Relaxed point defects in BaTi5O11 (P21/c)

Each is one defect in a periodic cell, named by the atoms that it adds and removes. Nearby atoms may have rearranged, and its site needn't be the most stable one. Unless it was free, the lattice is the bulk crystal's, which may come from another functional.

One interstitial Ta atom (Ba8O88TaTi40, charge +3), loosely relaxed in r2SCAN:
137
Lattice="-6.4271 0 7.5809 -8.662 0 -7.5859 0 -14.092 0" pbc="T T T"
Ti -9.484 -2.309 -6.393
O -8.17 -1.037 -6.285
Ti -7.978 -9.663 -6.078
O -8.146 -5.892 -5.944
Ba -9.917 -12.961 -5.839
Ti -6.274 -7.198 -5.419
O -10.704 -1.465 -5.006
O -9.259 -10.38 -4.841
O -9.093 -3.429 -4.765
O -7.456 -13.013 -4.599
O -7.509 -8.47 -4.506
Ti -7.616 -4.636 -4.438
O -5.93 -1.169 -4.407
Ti -6.158 -11.851 -4.163
O -6.12 -5.909 -4.048
O -11.843 -3.5 -3.73
O -10.16 -8.274 -3.598
Ti -10 -2.281 -3.393
O -10.25 -12.923 -3.177
Ti -8.613 -9.486 -3.228
O -8.688 -5.682 -3.1
O -8.712 -1.072 -3.004
O -7.124 -10.692 -2.854
O -6.924 -3.71 -2.872
O -5.457 -12.628 -2.567
Ti -5.207 -4.646 -2.573
O -3.885 -6.012 -2.535
Ti -12.726 -4.798 -2.459
Ti -11.246 -11.653 -2.364
O -11.379 -6.039 -2.447
Ti -3.707 -11.629 -2.338
Ba -12.857 -8.376 -2.283
O -11.063 -1.27 -2.078
O -3.541 -1.236 -2.063
O -9.778 -10.441 -1.96
Ba -5.585 -8.197 -1.994
Ti -9.734 -6.886 -2.004
Ti -9.585 -13.999 -1.778
Ti -2.048 -13.965 -1.785
O -9.617 -3.408 -1.845
O -2.156 -3.402 -1.839
Ba -6.293 -1.144 -1.755
O -8.306 -8.324 -1.736
Ti -8.143 -4.574 -1.489
O -8.004 -13.07 -1.308
Ti -6.72 -11.781 -1.202
O -13.961 -5.857 -1.241
O -6.373 -5.574 -1.229
O -12.447 -10.727 -0.959
O -4.918 -10.699 -0.981
O -12.298 -3.599 -0.953
O -4.758 -3.615 -0.989
O -3.088 -8.094 -0.853
O -10.647 -8.107 -0.763
O -10.712 -12.719 -0.681
O -3.174 -12.673 -0.664
O -9.104 -5.866 -0.6
O -1.508 -5.906 -0.505
Ti -10.781 -2.447 -0.524
Ti -3.285 -2.334 -0.48
Ti -1.927 -9.408 -0.4
Ti -9.403 -9.322 -0.375
O -9.229 -1.22 -0.21
O -1.703 -1.222 -0.198
O -7.574 -10.524 -0.039
O -0.062 -10.543 -0.015
Ta -15.057 -6.997 0.01
O -15.027 -3.593 0.015
O -7.477 -3.547 0.024
O -13.353 -12.869 0.202
O -5.822 -12.842 0.207
Ti -13.265 -4.73 0.389
Ti -5.683 -4.741 0.363
Ti -11.79 -11.724 0.495
Ti -4.316 -11.674 0.519
O -13.577 -8.188 0.511
O -5.951 -8.199 0.62
O -11.87 -1.374 0.677
O -4.35 -1.341 0.681
O -4.422 -5.964 0.77
O -12.038 -6.023 0.858
O -10.305 -10.461 0.991
O -2.776 -10.393 0.96
O -10.123 -3.362 0.982
O -2.621 -3.352 0.976
O -1.095 -8.319 1.124
O -8.681 -8.514 1.235
Ti -8.343 -2.297 1.179
O -7.045 -1.001 1.309
Ti -6.906 -9.503 1.433
O -6.774 -5.75 1.723
Ba -8.765 -12.947 1.755
O -12.94 -10.679 1.837
Ti -13.003 -0.138 1.77
Ti -5.467 -0.124 1.808
O -5.444 -10.666 1.854
Ti -5.302 -7.132 2.021
Ba -9.497 -5.848 2
O -12.805 -3.654 1.975
O -5.287 -3.629 1.955
O -11.518 -12.83 2.075
O -3.988 -12.797 2.086
Ba -2.223 -5.694 2.344
Ti -11.369 -2.452 2.335
Ti -3.783 -2.461 2.408
O -11.172 -8.083 2.538
O -3.682 -8.042 2.464
Ti -9.86 -9.416 2.573
Ti -2.372 -9.301 2.601
O -9.588 -1.434 2.567
O -8.102 -10.379 2.873
O -7.934 -3.382 2.854
O -6.348 -13.008 3.011
O -6.369 -8.393 3.138
Ti -6.408 -4.599 3.215
O -4.807 -1.166 3.194
Ti -5.069 -11.806 3.395
O -4.919 -5.816 3.555
O -10.764 -10.608 3.746
O -3.221 -10.558 3.745
O -10.696 -3.464 3.839
O -8.948 -8.202 4.045
Ti -8.915 -2.241 4.13
Ti -7.4 -9.438 4.334
O -9.128 -12.898 4.415
O -7.577 -5.629 4.507
O -7.608 -1.07 4.602
O -5.968 -10.648 4.769
O -5.822 -3.714 4.856
O -4.346 -12.61 5.007
Ti -8.787 -6.905 5.421
O -8.623 -10.403 5.614
Ba -5.14 -1.145 5.843
O -7.013 -8.223 6.01
Ti -7.152 -4.429 6.036
O -6.881 -13.067 6.282
Ti -5.576 -11.797 6.398

One interstitial Ta atom (Ba8O88TaTi40, charge +1), loosely relaxed in r2SCAN:
137
Lattice="-6.4271 0 7.5809 -8.662 0 -7.5859 0 -14.092 0" pbc="T T T"
O -8.604 -3.524 -7.536
Ti -9.51 -2.275 -6.393
O -8.187 -1.013 -6.247
Ti -8.225 -9.466 -6.137
Ba -9.907 -12.921 -5.87
O -7.928 -5.704 -5.864
Ti -6.603 -0.168 -5.735
O -6.407 -3.62 -5.601
Ti -6.514 -7.047 -5.493
O -10.717 -1.446 -5.008
O -9.291 -10.414 -4.805
O -9.094 -3.406 -4.748
O -7.47 -12.947 -4.638
O -7.577 -8.412 -4.516
O -5.937 -1.186 -4.364
Ti -7.609 -4.561 -4.296
Ti -6.191 -11.754 -4.164
O -6.046 -5.814 -3.979
O -4.4 -10.61 -3.851
O -11.807 -3.465 -3.752
O -4.269 -3.477 -3.732
O -10.208 -8.286 -3.568
Ti -10.03 -2.309 -3.41
Ti -8.638 -9.474 -3.262
O -10.249 -12.883 -3.216
O -8.68 -5.652 -3.093
O -8.724 -1.081 -3.03
O -7.13 -10.677 -2.857
O -6.948 -3.652 -2.794
O -5.498 -12.633 -2.603
Ti -12.674 -4.737 -2.573
Ti -5.171 -4.74 -2.59
O -11.389 -6.005 -2.496
O -3.847 -5.999 -2.481
Ti -11.232 -11.616 -2.382
Ti -3.753 -11.64 -2.361
Ba -5.561 -8.203 -2.062
O -11.076 -1.273 -2.078
O -3.543 -1.26 -2.062
O -9.781 -10.449 -1.955
O -2.284 -10.429 -1.959
Ti -9.797 -6.973 -1.977
Ti -9.57 -13.994 -1.84
Ti -2.097 -13.97 -1.773
O -8.278 -8.305 -1.79
O -9.63 -3.404 -1.832
Ba -6.298 -1.176 -1.712
Ti -8.18 -4.61 -1.446
O -8.017 -13.081 -1.32
Ti -6.693 -11.809 -1.184
O -13.928 -5.556 -1.215
O -6.386 -5.575 -1.214
O -4.939 -10.719 -0.986
O -4.756 -3.607 -0.953
O -12.412 -10.602 -0.854
O -12.283 -3.608 -0.946
O -10.754 -12.801 -0.756
O -3.172 -8.08 -0.803
O -3.21 -12.704 -0.676
O -10.835 -8.148 -0.741
O -9.163 -5.904 -0.59
O -1.598 -5.852 -0.61
Ti -10.782 -2.411 -0.517
Ti -3.24 -2.444 -0.54
Ti -9.21 -9.388 -0.403
Ti -1.937 -9.298 -0.408
O -9.224 -1.225 -0.214
O -1.702 -1.203 -0.198
O -7.555 -10.542 -0.041
O -0.08 -10.542 -0.025
O -7.498 -3.564 0.056
O -13.392 -12.899 0.184
O -5.834 -12.858 0.208
Ti -13.223 -4.714 0.389
Ti -5.707 -4.712 0.374
Ti -11.792 -11.955 0.494
Ti -4.283 -11.648 0.532
O -13.547 -8.177 0.515
O -5.93 -8.206 0.599
Ta -11.756 -9.189 0.652
O -11.876 -1.362 0.7
O -4.328 -1.356 0.684
O -11.979 -5.945 0.827
O -4.42 -5.94 0.787
O -10.244 -10.629 0.916
O -2.818 -10.427 0.951
O -10.147 -3.363 0.99
O -2.602 -3.363 0.979
O -8.659 -8.504 1.211
O -1.2 -8.454 1.211
Ti -8.362 -2.281 1.197
O -7.036 -1.017 1.315
Ti -6.883 -9.489 1.484
O -6.766 -5.743 1.721
Ba -8.724 -12.947 1.764
O -12.898 -10.557 1.766
Ti -5.429 -0.123 1.777
O -5.436 -10.671 1.854
Ti -5.318 -7.102 1.966
O -5.293 -3.617 1.955
O -11.524 -12.872 2.096
O -3.986 -12.797 2.079
Ba -9.517 -5.873 2.074
Ba -1.994 -5.845 2.076
O -11.308 -8.121 2.342
Ti -11.348 -2.469 2.357
Ti -3.806 -2.446 2.35
O -3.729 -8.034 2.496
Ti -9.834 -9.401 2.574
Ti -2.431 -9.306 2.604
O -9.586 -1.448 2.581
O -8.1 -10.46 2.809
O -7.957 -3.402 2.847
O -6.326 -13.019 3.021
O -6.435 -8.409 3.106
O -4.794 -1.154 3.188
Ti -6.432 -4.563 3.279
Ti -5.083 -11.789 3.416
O -4.921 -5.799 3.59
O -3.276 -10.573 3.757
O -9.06 -8.225 3.993
Ti -8.874 -2.276 4.172
Ti -7.577 -9.469 4.327
O -9.162 -12.914 4.407
O -7.542 -5.655 4.479
O -7.616 -1.047 4.598
O -6.017 -10.654 4.763
O -5.818 -3.636 4.776
O -4.351 -12.555 5.058
Ba -4.569 -8.103 5.308
Ti -8.666 -6.881 5.547
O -8.508 -3.388 5.75
Ba -5.173 -1.139 5.845
O -7.231 -8.315 5.873
Ti -7.018 -4.568 6.155
O -6.917 -13.033 6.27
Ti -5.64 -11.757 6.371

One interstitial Ta atom (Ba8O88TaTi40, charge +5), loosely relaxed in r2SCAN:
137
Lattice="-6.4271 0 7.5809 -8.662 0 -7.5859 0 -14.092 0" pbc="T T T"
Ti -9.479 -2.25 -6.376
O -8.154 -1.001 -6.281
Ti -7.963 -9.595 -6.091
O -7.999 -5.822 -5.974
Ba -9.901 -12.913 -5.85
O -6.422 -3.632 -5.592
Ti -6.341 -7.152 -5.421
O -10.686 -1.448 -5.004
O -9.254 -10.33 -4.851
O -9.065 -3.405 -4.754
O -7.444 -12.992 -4.6
O -7.498 -8.421 -4.506
O -5.902 -1.146 -4.412
Ti -7.658 -4.624 -4.267
Ti -6.155 -11.815 -4.173
O -6.096 -5.851 -4.033
O -11.793 -3.513 -3.763
O -4.28 -3.453 -3.736
O -10.153 -8.245 -3.601
Ti -9.955 -2.252 -3.389
O -10.243 -12.881 -3.198
Ti -8.62 -9.48 -3.221
O -8.681 -5.66 -3.113
O -8.686 -1.037 -3.009
O -7.118 -10.665 -2.859
O -6.939 -3.674 -2.839
Ti -12.659 -4.745 -2.68
O -5.45 -12.599 -2.573
Ti -5.164 -4.654 -2.559
O -11.372 -6.019 -2.465
O -3.863 -5.992 -2.508
Ti -11.265 -11.629 -2.36
Ti -3.715 -11.609 -2.347
Ba -12.879 -8.331 -2.269
O -11.045 -1.25 -2.09
O -3.517 -1.229 -2.062
O -9.775 -10.418 -1.969
Ba -5.585 -8.189 -2.009
Ti -9.764 -6.906 -1.976
Ti -9.572 -13.927 -1.821
Ti -2.042 -13.915 -1.766
O -9.584 -3.377 -1.838
O -2.097 -3.392 -1.826
O -8.309 -8.301 -1.74
Ba -6.267 -1.113 -1.749
Ti -8.129 -4.543 -1.397
O -7.996 -13.04 -1.317
Ti -6.709 -11.754 -1.211
O -6.366 -5.538 -1.214
O -14.001 -5.787 -1.09
O -12.447 -10.697 -0.966
O -4.914 -10.682 -0.98
O -12.272 -3.659 -0.992
O -4.729 -3.603 -0.974
O -3.072 -8.094 -0.858
O -10.646 -8.089 -0.773
O -10.714 -12.691 -0.7
O -3.164 -12.653 -0.664
O -9.115 -5.849 -0.601
O -1.475 -5.921 -0.506
Ti -10.695 -2.34 -0.516
Ti -3.239 -2.344 -0.493
Ti -1.918 -9.432 -0.388
Ti -9.387 -9.321 -0.37
O -9.216 -1.189 -0.196
O -1.681 -1.195 -0.193
O -7.583 -10.494 -0.055
O -0.065 -10.505 -0.019
O -14.971 -3.549 0.033
O -7.458 -3.53 0.068
O -13.348 -12.84 0.2
O -5.814 -12.833 0.202
Ti -5.644 -4.717 0.387
Ta -13.163 -4.642 0.4
Ti -11.794 -11.696 0.496
Ti -4.32 -11.661 0.519
O -13.589 -8.117 0.521
O -5.937 -8.186 0.608
O -11.868 -1.379 0.667
O -4.319 -1.347 0.697
O -11.933 -5.98 0.849
O -4.397 -5.955 0.777
O -10.31 -10.432 0.981
O -2.768 -10.372 0.973
O -10.125 -3.346 0.98
O -2.586 -3.337 0.966
O -1.067 -8.276 1.087
O -8.684 -8.495 1.233
Ti -8.32 -2.273 1.225
O -7.032 -0.99 1.318
Ti -6.909 -9.486 1.425
O -6.739 -5.736 1.745
Ba -8.762 -12.915 1.754
O -5.451 -10.651 1.842
O -12.941 -10.645 1.832
Ti -12.994 -0.104 1.773
Ti -5.452 -0.085 1.811
Ti -5.287 -7.144 1.99
Ba -9.473 -5.856 2.029
O -5.266 -3.619 1.982
O -11.512 -12.802 2.068
O -3.986 -12.773 2.087
Ba -2.125 -5.724 2.225
Ti -3.789 -2.411 2.349
Ti -11.294 -2.397 2.36
O -11.206 -8.049 2.525
O -3.671 -8.019 2.464
Ti -9.905 -9.363 2.564
Ti -2.373 -9.292 2.625
O -9.578 -1.425 2.585
O -8.105 -10.372 2.853
O -7.921 -3.367 2.864
O -6.342 -12.995 3.01
O -6.372 -8.383 3.124
Ti -6.448 -4.577 3.237
O -4.784 -1.147 3.19
Ti -5.077 -11.774 3.395
O -4.887 -5.798 3.591
O -10.761 -10.576 3.746
O -3.232 -10.527 3.747
O -8.945 -8.185 4.047
Ti -8.872 -2.215 4.192
Ti -7.427 -9.45 4.287
O -9.123 -12.876 4.419
O -7.552 -5.609 4.513
O -7.587 -1.04 4.604
O -5.969 -10.624 4.764
O -5.786 -3.721 4.858
O -4.344 -12.581 5
Ti -8.772 -6.905 5.461
O -8.607 -10.381 5.61
Ba -5.137 -1.098 5.836
O -6.989 -8.185 6.019
Ti -7.095 -4.471 6.08
O -6.875 -13.033 6.281
Ti -5.574 -11.756 6.398
Ti -6.463 -7.127 7.503

One interstitial Ta atom (Ba8O88TaTi40, charge +2, atomic moments summing to 0.9 μB), loosely relaxed in r2SCAN:
137
Lattice="-6.4271 0 7.5809 -8.662 0 -7.5859 0 -14.092 0" pbc="T T T"
Ti -9.507 -2.276 -6.399
O -8.182 -1.016 -6.243
Ti -8.257 -9.469 -6.133
Ba -9.909 -12.937 -5.872
O -7.932 -5.701 -5.866
Ti -6.604 -0.173 -5.727
O -6.402 -3.624 -5.605
Ti -6.527 -7.048 -5.467
O -10.715 -1.451 -5.008
O -9.293 -10.426 -4.807
O -9.092 -3.402 -4.748
O -7.466 -12.94 -4.639
O -7.591 -8.413 -4.505
O -5.931 -1.183 -4.363
Ti -7.596 -4.536 -4.324
Ti -6.195 -11.74 -4.172
O -6.057 -5.811 -3.976
O -11.801 -3.473 -3.749
O -4.271 -3.476 -3.733
O -10.208 -8.291 -3.564
Ti -10.026 -2.305 -3.407
Ti -8.643 -9.485 -3.269
O -10.256 -12.881 -3.212
O -8.692 -5.672 -3.106
O -8.722 -1.074 -3.033
O -7.128 -10.669 -2.861
O -6.96 -3.656 -2.795
O -5.507 -12.628 -2.605
Ti -12.682 -4.728 -2.581
Ti -5.165 -4.741 -2.588
O -11.393 -6.027 -2.481
O -3.845 -6 -2.486
Ti -11.232 -11.61 -2.38
Ti -3.752 -11.64 -2.358
O -11.077 -1.272 -2.079
O -3.543 -1.26 -2.066
O -2.287 -10.431 -1.951
Ba -5.555 -8.206 -2.049
Ti -9.777 -6.912 -2.044
O -9.768 -10.456 -1.943
Ti -9.576 -13.997 -1.844
Ti -2.099 -13.975 -1.781
O -8.29 -8.303 -1.785
O -9.622 -3.404 -1.834
Ba -6.291 -1.187 -1.714
Ti -8.169 -4.594 -1.435
O -8.021 -13.078 -1.319
Ti -6.68 -11.83 -1.185
O -13.924 -5.563 -1.219
O -6.387 -5.572 -1.216
O -4.938 -10.724 -0.984
O -4.755 -3.608 -0.953
O -12.414 -10.587 -0.854
O -12.276 -3.619 -0.949
O -3.175 -8.072 -0.802
O -10.756 -12.794 -0.747
O -3.21 -12.705 -0.675
O -10.797 -8.197 -0.713
O -9.167 -5.906 -0.611
O -1.594 -5.854 -0.611
Ti -10.782 -2.405 -0.518
Ti -3.237 -2.439 -0.542
Ti -9.118 -9.418 -0.413
Ti -1.952 -9.294 -0.408
O -9.225 -1.223 -0.214
O -1.699 -1.205 -0.2
O -7.546 -10.544 -0.028
O -0.089 -10.545 -0.014
O -15.024 -3.527 0.043
O -7.497 -3.568 0.057
O -13.406 -12.9 0.179
O -5.834 -12.861 0.204
Ti -13.221 -4.728 0.379
Ti -5.703 -4.706 0.372
Ti -11.831 -11.962 0.475
Ti -4.275 -11.651 0.529
O -13.549 -8.216 0.523
O -5.934 -8.207 0.607
Ta -11.765 -9.14 0.651
O -11.873 -1.363 0.701
O -4.323 -1.359 0.687
O -11.99 -5.972 0.829
O -4.418 -5.944 0.781
O -10.306 -10.58 0.909
O -2.821 -10.424 0.959
O -10.147 -3.36 0.989
O -2.6 -3.361 0.975
O -8.662 -8.519 1.219
O -1.204 -8.456 1.22
Ti -8.362 -2.273 1.204
O -7.036 -1.014 1.31
Ti -6.856 -9.487 1.528
O -6.765 -5.745 1.72
Ba -8.736 -12.944 1.768
O -12.893 -10.538 1.758
Ti -5.428 -0.13 1.783
O -5.429 -10.679 1.862
Ti -5.318 -7.09 1.959
O -5.29 -3.616 1.953
O -11.527 -12.852 2.082
O -3.988 -12.802 2.082
Ba -9.503 -5.862 2.059
Ba -1.994 -5.838 2.053
Ti -3.804 -2.443 2.349
O -11.306 -8.11 2.364
Ti -11.335 -2.465 2.357
O -3.73 -8.032 2.497
Ti -9.834 -9.39 2.592
Ti -2.454 -9.308 2.61
O -9.583 -1.447 2.578
O -8.105 -10.456 2.82
O -7.952 -3.397 2.846
O -6.33 -13.025 3.02
O -6.435 -8.414 3.117
O -4.794 -1.158 3.191
Ti -6.433 -4.564 3.269
Ti -5.079 -11.806 3.418
O -4.912 -5.792 3.585
O -10.823 -10.614 3.73
O -3.28 -10.568 3.767
O -9.056 -8.225 3.996
Ti -8.872 -2.281 4.176
Ti -7.577 -9.474 4.347
O -9.168 -12.915 4.405
O -7.536 -5.655 4.476
O -7.615 -1.048 4.596
O -6.021 -10.66 4.765
O -5.805 -3.643 4.776
O -4.35 -12.552 5.064
Ba -4.597 -8.103 5.271
Ti -8.659 -6.873 5.541
O -8.502 -3.389 5.749
Ba -5.173 -1.13 5.848
O -7.233 -8.318 5.886
Ti -7.017 -4.569 6.154
O -6.923 -13.03 6.26
Ti -5.655 -11.753 6.363

One interstitial Ta atom (Ba8O88TaTi40, charge +4, atomic moments summing to 0.9 μB), loosely relaxed in r2SCAN:
137
Lattice="-6.4271 0 7.5809 -8.662 0 -7.5859 0 -14.092 0" pbc="T T T"
Ti -9.474 -2.255 -6.383
O -8.154 -0.996 -6.285
Ti -7.976 -9.595 -6.088
O -7.987 -5.812 -5.973
Ba -9.901 -12.907 -5.847
O -6.419 -3.623 -5.594
Ti -6.335 -7.169 -5.433
O -10.685 -1.444 -5.007
O -9.255 -10.352 -4.822
O -9.061 -3.402 -4.757
O -7.444 -12.999 -4.6
O -7.497 -8.424 -4.478
O -5.9 -1.146 -4.414
Ti -7.646 -4.625 -4.266
Ti -6.157 -11.818 -4.17
O -6.09 -5.847 -4.035
O -11.793 -3.507 -3.765
O -4.277 -3.457 -3.743
O -10.147 -8.245 -3.595
Ti -9.955 -2.251 -3.397
O -10.247 -12.876 -3.195
Ti -8.616 -9.476 -3.223
O -8.678 -5.66 -3.114
O -8.69 -1.034 -3.011
O -7.118 -10.672 -2.85
O -6.937 -3.674 -2.839
Ti -12.667 -4.749 -2.685
O -5.453 -12.605 -2.569
Ti -5.152 -4.672 -2.561
O -11.373 -6.019 -2.468
O -3.854 -5.994 -2.508
Ti -11.266 -11.611 -2.361
Ti -3.711 -11.611 -2.344
Ba -12.922 -8.315 -2.23
O -11.046 -1.246 -2.093
O -3.519 -1.231 -2.066
O -9.777 -10.421 -1.956
Ba -5.584 -8.192 -2.014
Ti -9.77 -6.914 -1.98
Ti -9.579 -13.92 -1.82
Ti -2.042 -13.915 -1.762
O -9.582 -3.374 -1.841
O -2.098 -3.386 -1.837
Ba -6.271 -1.116 -1.752
O -8.31 -8.304 -1.725
Ti -8.13 -4.549 -1.402
O -7.997 -13.042 -1.314
Ti -6.706 -11.756 -1.204
O -6.365 -5.54 -1.219
O -13.976 -5.723 -1.13
O -12.45 -10.698 -0.963
O -4.917 -10.687 -0.977
O -12.262 -3.641 -0.997
O -4.727 -3.604 -0.976
O -10.653 -8.091 -0.773
O -3.101 -8.09 -0.841
O -10.715 -12.691 -0.695
O -3.168 -12.662 -0.663
O -9.118 -5.849 -0.603
O -1.497 -5.893 -0.55
Ti -3.24 -2.351 -0.499
Ti -10.691 -2.337 -0.523
Ti -1.914 -9.402 -0.389
Ti -9.39 -9.321 -0.369
O -9.213 -1.185 -0.199
O -1.682 -1.196 -0.199
O -7.584 -10.502 -0.044
O -0.057 -10.524 -0.018
O -14.965 -3.533 0.033
O -7.459 -3.526 0.059
O -13.344 -12.846 0.203
O -5.813 -12.834 0.207
Ti -5.642 -4.722 0.387
Ta -13.154 -4.635 0.388
Ti -11.793 -11.689 0.504
Ti -4.309 -11.65 0.527
O -5.94 -8.194 0.607
O -13.56 -8.149 0.561
O -11.866 -1.378 0.664
O -4.317 -1.347 0.691
O -11.929 -5.976 0.844
O -4.396 -5.957 0.774
O -10.307 -10.435 0.985
O -2.775 -10.385 0.971
O -10.122 -3.343 0.975
O -2.58 -3.339 0.962
O -1.084 -8.344 1.127
O -8.684 -8.494 1.233
Ti -8.316 -2.27 1.221
O -7.03 -0.987 1.316
Ti -6.915 -9.491 1.441
O -6.736 -5.735 1.731
Ba -8.757 -12.907 1.756
O -12.946 -10.655 1.84
O -5.451 -10.653 1.845
Ti -12.993 -0.102 1.767
Ti -5.445 -0.078 1.806
Ti -5.293 -7.152 1.987
Ba -9.473 -5.863 2.033
O -5.263 -3.617 1.967
O -11.509 -12.805 2.071
O -3.983 -12.776 2.088
Ba -2.114 -5.74 2.204
Ti -3.786 -2.417 2.346
Ti -11.294 -2.397 2.359
O -11.203 -8.053 2.523
O -3.675 -8.02 2.466
Ti -9.887 -9.366 2.579
Ti -2.365 -9.287 2.613
O -9.577 -1.421 2.579
O -8.109 -10.363 2.861
O -7.922 -3.364 2.854
O -6.337 -12.996 3.009
O -6.378 -8.378 3.121
Ti -6.447 -4.573 3.235
O -4.78 -1.148 3.184
Ti -5.073 -11.769 3.405
O -4.89 -5.795 3.583
O -10.768 -10.581 3.749
O -3.235 -10.532 3.748
O -8.966 -8.192 4.035
Ti -8.875 -2.212 4.188
Ti -7.433 -9.421 4.327
O -9.124 -12.881 4.418
O -7.549 -5.608 4.489
O -7.588 -1.039 4.602
O -5.975 -10.632 4.766
O -5.782 -3.701 4.828
O -4.343 -12.585 5.002
Ti -8.747 -6.919 5.48
O -8.623 -10.393 5.615
Ba -5.135 -1.096 5.828
O -7.062 -8.212 5.978
Ti -7.095 -4.476 6.069
O -6.874 -13.042 6.283
Ti -5.574 -11.756 6.399
Ti -6.438 -7.076 7.563
